Relaxed crystal structures

NaRhSn (Pnma), relaxed in r2SCAN:
{"group": "Pnma", "cell": {"a": 8.242, "b": 4.531, "c": 6.682}, "sites": [["Na", "4c", 0.0361, 0.25, 0.6559], ["Rh", "4c", 0.3757, 0.25, 0.4376], ["Sn", "4c", 0.1882, 0.25, 0.1249]]}

CaRhSn (Pnma), relaxed in r2SCAN:
{"group": "Pnma", "cell": {"a": 7.655, "b": 4.682, "c": 7.359}, "sites": [["Ca", "4c", 0.0182, 0.25, 0.6895], ["Rh", "4c", 0.3536, 0.25, 0.4333], ["Sn", "4c", 0.197, 0.25, 0.1082]]}

NaRh2Sn2 (P4/mbm), relaxed in r2SCAN:
{"group": "P4/mbm", "cell": {"a": 7.766, "c": 3.027}, "sites": [["Na", "2a", 0, 0, 0], ["Rh", "4g", 0.3606, 0.8606, 0], ["Sn", "4h", 0.1553, 0.6553, 0.5]]}

NaNiSn (Pnma), relaxed in OFR2:
{"group": "Pnma", "cell": {"a": 7.957, "b": 4.447, "c": 6.436}, "sites": [["Na", "4c", 0.0383, 0.25, 0.6553], ["Ni", "4c", 0.3802, 0.25, 0.4425], ["Sn", "4c", 0.1893, 0.25, 0.1279]]}

K3Pt4Sn4 (I-43m), relaxed in r2SCAN:
{"group": "I-43m", "cell": {"a": 8.247}, "sites": [["K", "6b", 0, 0.5, 0.5], ["Pt", "8c", 0.1302, 0.1302, 0.1302], ["Sn", "8c", 0.3121, 0.3121, 0.3121]]}

KPtSn (Pnma), relaxed in r2SCAN:
{"group": "Pnma", "cell": {"a": 8.317, "b": 4.648, "c": 7.58}, "sites": [["K", "4c", 0.0137, 0.25, 0.6446], ["Pt", "4c", 0.3207, 0.25, 0.3793], ["Sn", "4c", 0.1463, 0.25, 0.0711]]}

Na2PtCuSn2 (P21/c), relaxed in r2SCAN:
{"group": "P2_1/n", "cell": {"a": 8.839, "b": 7.74, "c": 7.47, "beta": 90.15}, "sites": [["Na", "4e", 0.1243, 0.664, 0.0176], ["Na", "4e", 0.6256, 0.672, 0.0114], ["Pt", "4e", 0.1253, 0.381, 0.3026], ["Cu", "4e", 0.6254, 0.3769, 0.3037], ["Sn", "4e", 0.1208, 0.067, 0.1593], ["Sn", "4e", 0.6283, 0.0673, 0.1595]]}

KNaPtCuSn2 (P21/c), relaxed in r2SCAN:
{"group": "P2_1/n", "cell": {"a": 9.133, "b": 7.597, "c": 7.936, "beta": 90.34}, "sites": [["Na", "4e", 0.1183, 0.6647, 0.0219], ["K", "4e", 0.6289, 0.6396, 0.0174], ["Pt", "4e", 0.1247, 0.3802, 0.3099], ["Cu", "4e", 0.6243, 0.3712, 0.3166], ["Sn", "4e", 0.125, 0.0691, 0.1435], ["Sn", "4e", 0.6259, 0.0667, 0.1479]]}

NaLiPtCuSn2 (P21/c), relaxed in r2SCAN:
{"group": "P2_1/n", "cell": {"a": 8.708, "b": 7.776, "c": 7.148, "beta": 90.45}, "sites": [["Li", "4e", 0.1214, 0.6698, 0.0263], ["Na", "4e", 0.6253, 0.6761, 0.0115], ["Pt", "4e", 0.126, 0.3852, 0.2937], ["Cu", "4e", 0.6243, 0.3744, 0.2955], ["Sn", "4e", 0.1184, 0.0678, 0.162], ["Sn", "4e", 0.6311, 0.065, 0.1683]]}

Na2PtCuSn2 (P21/m), relaxed in r2SCAN:
{"group": "P2_1/m", "cell": {"a": 7.45, "b": 4.389, "c": 7.793, "beta": 90.09}, "sites": [["Na", "2e", 0.0135, 0.25, 0.6642], ["Na", "2e", 0.5182, 0.25, 0.8322], ["Pt", "2e", 0.2978, 0.25, 0.3753], ["Cu", "2e", 0.8064, 0.25, 0.1268], ["Sn", "2e", 0.1546, 0.25, 0.0605], ["Sn", "2e", 0.6566, 0.25, 0.4311]]}

Na2PtCuSn2 (P3m1), relaxed in r2SCAN:
{"group": "P3m1", "cell": {"a": 4.676, "c": 6.323}, "sites": [["Na", "1a", 0, 0, 0.25], ["Na", "1a", 0, 0, 0.75], ["Pt", "1b", "1/3", "2/3", 0.0374], ["Sn", "1c", "2/3", "1/3", 0.9862], ["Cu", "1c", "2/3", "1/3", 0.5263], ["Sn", "1b", "1/3", "2/3", 0.4782]]}

Na2PtCuSn2 (Cccm), relaxed in r2SCAN:
{"group": "Cccm", "cell": {"a": 5.337, "b": 10.341, "c": 8.868}, "sites": [["Na", "8k", 0.25, 0.25, 0.1686], ["Pt", "4a", 0, 0, 0.25], ["Cu", "4b", 0, 0.5, 0.25], ["Sn", "8l", 0.2499, 0.915, 0]]}
